Relaxed structures: Fm-3m ScN(100) on F-43m AlAs(110)

9 cells of ScN(100) on 4 of AlAs(110), with [01-2] along [1-1-1]; the film is strained by +2.8% and −3.1% in the plane and +0.3% along its normal. The learned potential PET-MAD placed the film on the substrate, for up to three pairs of terminations. DFT then relaxed up to 6 Å on each side of the interface, with the rest of the substrate held and the rest of the film rigid, and the same atoms of each slab alone.

The interface (36 Al, 36 As, 90 N and 90 Sc atoms), relaxed in r2SCAN+rVV10:
252
Lattice="8.0146 5.6672 0 -8.0146 5.6672 0 0 0 51.84" pbc="T T F"
As -2.008 4.08 6.513
As 2 4.08 6.513
As -2.008 9.747 6.513
As 2 9.747 6.513
Al -4.011 5.238 7.192
Al -0.003 5.238 7.192
Al 4.004 5.238 7.192
Al -0.003 10.905 7.192
Al -2.003 2.849 8.635
Al 2.004 2.849 8.635
Al -2.003 8.516 8.635
Al 2.004 8.516 8.635
As -0.001 1.425 8.748
As -4.008 7.093 8.748
As -0.001 7.093 8.748
As 4.007 7.093 8.748
As -2.003 4.222 10.712
As 2.005 4.222 10.712
As -2.003 9.889 10.712
As 2.004 9.889 10.712
Al -4.006 5.653 10.751
Al 0.002 5.652 10.751
Al 4.009 5.652 10.751
Al 0.001 11.32 10.751
As 0 1.417 12.734
Al -2.004 2.834 12.734
Al 2.004 2.834 12.734
As -4.007 7.084 12.734
As 0 7.084 12.734
As 4.007 7.084 12.734
Al -2.004 8.501 12.734
Al 2.004 8.501 12.734
Al 0 0 14.738
As -6.011 4.25 14.738
As -2.004 4.25 14.738
As 2.004 4.25 14.738
As 6.011 4.25 14.738
Al -4.007 5.667 14.738
Al 0 5.667 14.738
Al 4.007 5.667 14.738
As 0 1.417 16.741
Al -2.004 2.834 16.741
Al 2.004 2.834 16.741
As -4.007 7.084 16.741
As 0 7.084 16.741
As 4.007 7.084 16.741
Al -2.004 8.501 16.741
Al 2.004 8.501 16.741
As -2.004 4.226 18.738
As 1.993 4.238 18.725
As -5.987 4.273 18.711
As 5.985 4.317 18.666
Al 0 5.665 18.717
Al 0.005 0.003 18.782
Al -3.984 5.676 18.766
Al 3.968 5.705 18.819
Al 1.946 2.716 20.643
As 0.015 7.28 20.633
Al -2.06 8.588 20.632
Al -2.082 2.716 20.681
Al 2.11 8.596 20.744
As -3.984 7.106 20.794
As -0.06 1.333 20.864
As 3.937 6.984 20.971
Al -0.025 5.381 22.039
As 1.836 4.075 22.606
As -1.969 4.154 22.596
As -5.861 4.332 22.712
As -2.001 9.838 22.67
Al -3.701 5.791 22.878
Al 0.109 11.201 22.938
Al 3.913 5.265 22.972
N -3.355 6.365 24.722
N -7.774 5.818 24.879
N 3.886 5.199 24.957
Sc -3.629 8.522 25.102
Sc -0.105 2.354 25.19
Sc -2.751 4.067 25.239
Sc 1.631 4.809 25.208
Sc 6.106 5.465 25.195
Sc -5.507 6.057 25.204
Sc 0.819 9.087 25.174
N -2.332 1.943 25.314
N 2.167 2.498 25.328
Sc -0.954 6.661 25.257
N 1.205 6.989 25.261
Sc 3.453 7.378 25.287
N -4.899 3.778 25.412
N -0.493 4.489 25.365
N -1.363 8.737 25.365
N -0.099 2.241 27.425
Sc 2.14 2.581 27.41
N 6.135 5.414 27.401
N -5.452 6.036 27.411
N -1.025 6.648 27.445
N -3.653 8.559 27.377
Sc -1.447 8.877 27.415
N 0.796 9.224 27.434
Sc -2.309 1.94 27.456
Sc -5.018 3.863 27.462
N -2.757 4.19 27.468
Sc -0.558 4.473 27.464
N 1.72 4.79 27.452
Sc 3.893 5.096 27.452
Sc -7.685 5.728 27.475
Sc -3.221 6.348 27.522
Sc 1.246 6.977 27.465
N 3.456 7.263 27.453
N -2.329 1.946 29.696
Sc -0.094 2.27 29.688
N 2.132 2.569 29.709
N -4.99 3.828 29.723
Sc -2.773 4.136 29.696
N -0.528 4.459 29.715
Sc 1.678 4.77 29.687
N 3.922 5.086 29.663
Sc 6.128 5.403 29.694
N -7.674 5.728 29.655
Sc -5.455 6.048 29.7
N -3.232 6.365 29.656
Sc -0.983 6.678 29.695
N 1.224 6.989 29.682
Sc 3.464 7.307 29.69
Sc -3.664 8.567 29.69
N -1.435 8.869 29.716
Sc 0.784 9.184 29.685
Sc -2.326 1.946 31.929
N -0.1 2.261 31.929
Sc 2.126 2.576 31.929
Sc -4.998 3.835 31.929
N -2.771 4.15 31.929
Sc -0.545 4.465 31.929
N 1.681 4.78 31.929
Sc 3.907 5.095 31.929
N 6.134 5.41 31.929
Sc -7.669 5.724 31.929
N -5.443 6.039 31.929
Sc -3.217 6.354 31.929
N -0.99 6.669 31.929
Sc 1.236 6.984 31.929
N 3.462 7.298 31.929
N -3.662 8.558 31.929
Sc -1.436 8.873 31.929
N 0.791 9.188 31.929
N -2.326 1.946 34.187
Sc -0.1 2.261 34.187
N 2.126 2.576 34.187
N -4.998 3.835 34.187
Sc -2.771 4.15 34.187
N -0.545 4.465 34.187
Sc 1.681 4.78 34.187
N 3.907 5.095 34.187
Sc 6.134 5.41 34.187
N -7.669 5.724 34.187
Sc -5.443 6.039 34.187
N -3.217 6.354 34.187
Sc -0.99 6.669 34.187
N 1.236 6.984 34.187
Sc 3.462 7.298 34.187
Sc -3.662 8.558 34.187
N -1.436 8.873 34.187
Sc 0.791 9.188 34.187
Sc -2.326 1.946 36.444
N -0.1 2.261 36.444
Sc 2.126 2.576 36.444
Sc -4.998 3.835 36.444
N -2.771 4.15 36.444
Sc -0.545 4.465 36.444
N 1.681 4.78 36.444
Sc 3.907 5.095 36.444
N 6.134 5.41 36.444
Sc -7.669 5.724 36.444
N -5.443 6.039 36.444
Sc -3.217 6.354 36.444
N -0.99 6.669 36.444
Sc 1.236 6.984 36.444
N 3.462 7.298 36.444
N -3.662 8.558 36.444
Sc -1.436 8.873 36.444
N 0.791 9.188 36.444
N -2.326 1.946 38.702
Sc -0.1 2.261 38.702
N 2.126 2.576 38.702
N -4.998 3.835 38.702
Sc -2.771 4.15 38.702
N -0.545 4.465 38.702
Sc 1.681 4.78 38.702
N 3.907 5.095 38.702
Sc 6.134 5.41 38.702
N -7.669 5.724 38.702
Sc -5.443 6.039 38.702
N -3.217 6.354 38.702
Sc -0.99 6.669 38.702
N 1.236 6.984 38.702
Sc 3.462 7.298 38.702
Sc -3.662 8.558 38.702
N -1.436 8.873 38.702
Sc 0.791 9.188 38.702
Sc -2.326 1.946 40.959
N -0.1 2.261 40.959
Sc 2.126 2.576 40.959
Sc -4.998 3.835 40.959
N -2.771 4.15 40.959
Sc -0.545 4.465 40.959
N 1.681 4.78 40.959
Sc 3.907 5.095 40.959
N 6.134 5.41 40.959
Sc -7.669 5.724 40.959
N -5.443 6.039 40.959
Sc -3.217 6.354 40.959
N -0.99 6.669 40.959
Sc 1.236 6.984 40.959
N 3.462 7.298 40.959
N -3.662 8.558 40.959
Sc -1.436 8.873 40.959
N 0.791 9.188 40.959
N -2.328 1.946 43.194
Sc -0.097 2.262 43.178
N 2.125 2.576 43.194
N -4.999 3.836 43.194
Sc -2.768 4.152 43.178
N -0.547 4.465 43.194
Sc 1.685 4.781 43.178
N 3.906 5.095 43.194
Sc 6.137 5.411 43.178
N -7.671 5.725 43.194
Sc -5.439 6.041 43.178
N -3.218 6.354 43.194
Sc -0.987 6.67 43.178
N 1.235 6.984 43.194
Sc 3.466 7.3 43.178
Sc -3.658 8.559 43.178
N -1.437 8.873 43.194
Sc 0.794 9.189 43.178
Sc -2.325 1.946 45.351
N -0.099 2.261 45.379
Sc 2.127 2.576 45.351
Sc -4.997 3.835 45.351
N -2.77 4.15 45.379
Sc -0.544 4.465 45.351
N 1.682 4.78 45.379
Sc 3.908 5.095 45.351
N 6.135 5.41 45.379
Sc -7.668 5.724 45.351
N -5.442 6.039 45.379
Sc -3.216 6.354 45.351
N -0.989 6.669 45.379
Sc 1.237 6.984 45.351
N 3.463 7.299 45.379
N -3.661 8.558 45.379
Sc -1.435 8.873 45.351
N 0.792 9.188 45.379

The strained slab of Fm-3m ScN(100) alone (90 N and 90 Sc atoms), relaxed in r2SCAN+rVV10:
180
Lattice="8.0146 5.6672 0 -8.0146 5.6672 0 0 0 33.6" pbc="T T F"
N -2.331 1.941 6.726
Sc -0.104 2.256 6.732
N 2.122 2.571 6.726
N -5.002 3.83 6.726
Sc -2.776 4.145 6.732
N -0.55 4.46 6.726
Sc 1.676 4.774 6.732
N 3.903 5.09 6.726
Sc 6.129 5.404 6.732
N -7.674 5.72 6.726
Sc -5.448 6.034 6.732
N -3.221 6.349 6.726
Sc -0.995 6.663 6.732
N 1.231 6.979 6.726
Sc 3.458 7.293 6.732
Sc -3.667 8.552 6.732
N -1.44 8.868 6.726
Sc 0.786 9.182 6.732
Sc -2.331 1.941 8.914
N -0.105 2.256 8.907
Sc 2.122 2.571 8.914
Sc -5.002 3.83 8.914
N -2.776 4.145 8.907
Sc -0.55 4.46 8.914
N 1.676 4.775 8.907
Sc 3.903 5.089 8.914
N 6.129 5.404 8.907
Sc -7.674 5.719 8.914
N -5.448 6.034 8.907
Sc -3.221 6.349 8.914
N -0.995 6.664 8.907
Sc 1.231 6.978 8.914
N 3.457 7.293 8.907
N -3.667 8.553 8.907
Sc -1.44 8.867 8.914
N 0.786 9.182 8.907
N -2.331 1.941 11.158
Sc -0.104 2.256 11.158
N 2.122 2.571 11.158
N -5.002 3.83 11.158
Sc -2.776 4.145 11.158
N -0.55 4.46 11.158
Sc 1.677 4.774 11.158
N 3.903 5.09 11.158
Sc 6.129 5.404 11.158
N -7.674 5.719 11.158
Sc -5.447 6.034 11.158
N -3.221 6.349 11.158
Sc -0.995 6.663 11.158
N 1.231 6.979 11.158
Sc 3.458 7.293 11.158
Sc -3.667 8.553 11.158
N -1.44 8.868 11.158
Sc 0.786 9.182 11.158
Sc -2.331 1.941 13.394
N -0.105 2.256 13.394
Sc 2.122 2.571 13.394
Sc -5.002 3.83 13.394
N -2.776 4.145 13.394
Sc -0.55 4.46 13.394
N 1.677 4.774 13.394
Sc 3.903 5.089 13.394
N 6.129 5.404 13.394
Sc -7.674 5.719 13.394
N -5.448 6.034 13.394
Sc -3.221 6.349 13.394
N -0.995 6.663 13.394
Sc 1.231 6.978 13.394
N 3.457 7.293 13.394
N -3.667 8.553 13.394
Sc -1.44 8.867 13.394
N 0.786 9.182 13.394
N -2.331 1.941 15.651
Sc -0.105 2.256 15.651
N 2.122 2.571 15.651
N -5.002 3.83 15.651
Sc -2.776 4.145 15.651
N -0.55 4.46 15.651
Sc 1.677 4.774 15.651
N 3.903 5.089 15.651
Sc 6.129 5.404 15.651
N -7.674 5.719 15.651
Sc -5.448 6.034 15.651
N -3.221 6.349 15.651
Sc -0.995 6.663 15.651
N 1.231 6.978 15.651
Sc 3.457 7.293 15.651
Sc -3.667 8.553 15.651
N -1.44 8.867 15.651
Sc 0.786 9.182 15.651
Sc -2.331 1.941 17.909
N -0.105 2.256 17.909
Sc 2.122 2.571 17.909
Sc -5.002 3.83 17.909
N -2.776 4.145 17.909
Sc -0.55 4.46 17.909
N 1.677 4.774 17.909
Sc 3.903 5.089 17.909
N 6.129 5.404 17.909
Sc -7.674 5.719 17.909
N -5.448 6.034 17.909
Sc -3.221 6.349 17.909
N -0.995 6.663 17.909
Sc 1.231 6.978 17.909
N 3.457 7.293 17.909
N -3.667 8.553 17.909
Sc -1.44 8.867 17.909
N 0.786 9.182 17.909
N -2.331 1.941 20.166
Sc -0.105 2.256 20.166
N 2.122 2.571 20.166
N -5.002 3.83 20.166
Sc -2.776 4.145 20.166
N -0.55 4.46 20.166
Sc 1.677 4.774 20.166
N 3.903 5.089 20.166
Sc 6.129 5.404 20.166
N -7.674 5.719 20.166
Sc -5.448 6.034 20.166
N -3.221 6.349 20.166
Sc -0.995 6.663 20.166
N 1.231 6.978 20.166
Sc 3.457 7.293 20.166
Sc -3.667 8.553 20.166
N -1.44 8.867 20.166
Sc 0.786 9.182 20.166
Sc -2.331 1.941 22.424
N -0.105 2.256 22.424
Sc 2.122 2.571 22.424
Sc -5.002 3.83 22.424
N -2.776 4.145 22.424
Sc -0.55 4.46 22.424
N 1.677 4.774 22.424
Sc 3.903 5.089 22.424
N 6.129 5.404 22.424
Sc -7.674 5.719 22.424
N -5.448 6.034 22.424
Sc -3.221 6.349 22.424
N -0.995 6.663 22.424
Sc 1.231 6.978 22.424
N 3.457 7.293 22.424
N -3.667 8.553 22.424
Sc -1.44 8.867 22.424
N 0.786 9.182 22.424
Sc -0.101 2.257 24.642
Sc -2.773 4.146 24.642
Sc 1.68 4.776 24.642
Sc 6.132 5.406 24.642
Sc -5.444 6.035 24.642
Sc -0.992 6.665 24.642
Sc 3.461 7.295 24.642
Sc -3.663 8.554 24.642
Sc 0.789 9.184 24.642
N -2.332 1.941 24.658
N 2.12 2.571 24.658
N -5.004 3.83 24.658
N -0.551 4.46 24.658
N 3.901 5.09 24.658
N -7.675 5.719 24.658
N -3.223 6.349 24.658
N 1.23 6.979 24.658
N -1.442 8.868 24.658
Sc -2.33 1.941 26.815
N -0.103 2.256 26.843
Sc 2.123 2.571 26.815
Sc -5.002 3.83 26.815
N -2.775 4.145 26.843
Sc -0.549 4.46 26.815
N 1.677 4.775 26.843
Sc 3.904 5.089 26.815
N 6.13 5.404 26.843
Sc -7.673 5.719 26.815
N -5.447 6.034 26.843
Sc -3.221 6.349 26.815
N -0.994 6.664 26.843
Sc 1.232 6.978 26.815
N 3.459 7.293 26.843
N -3.665 8.553 26.843
Sc -1.44 8.867 26.815
N 0.787 9.182 26.843
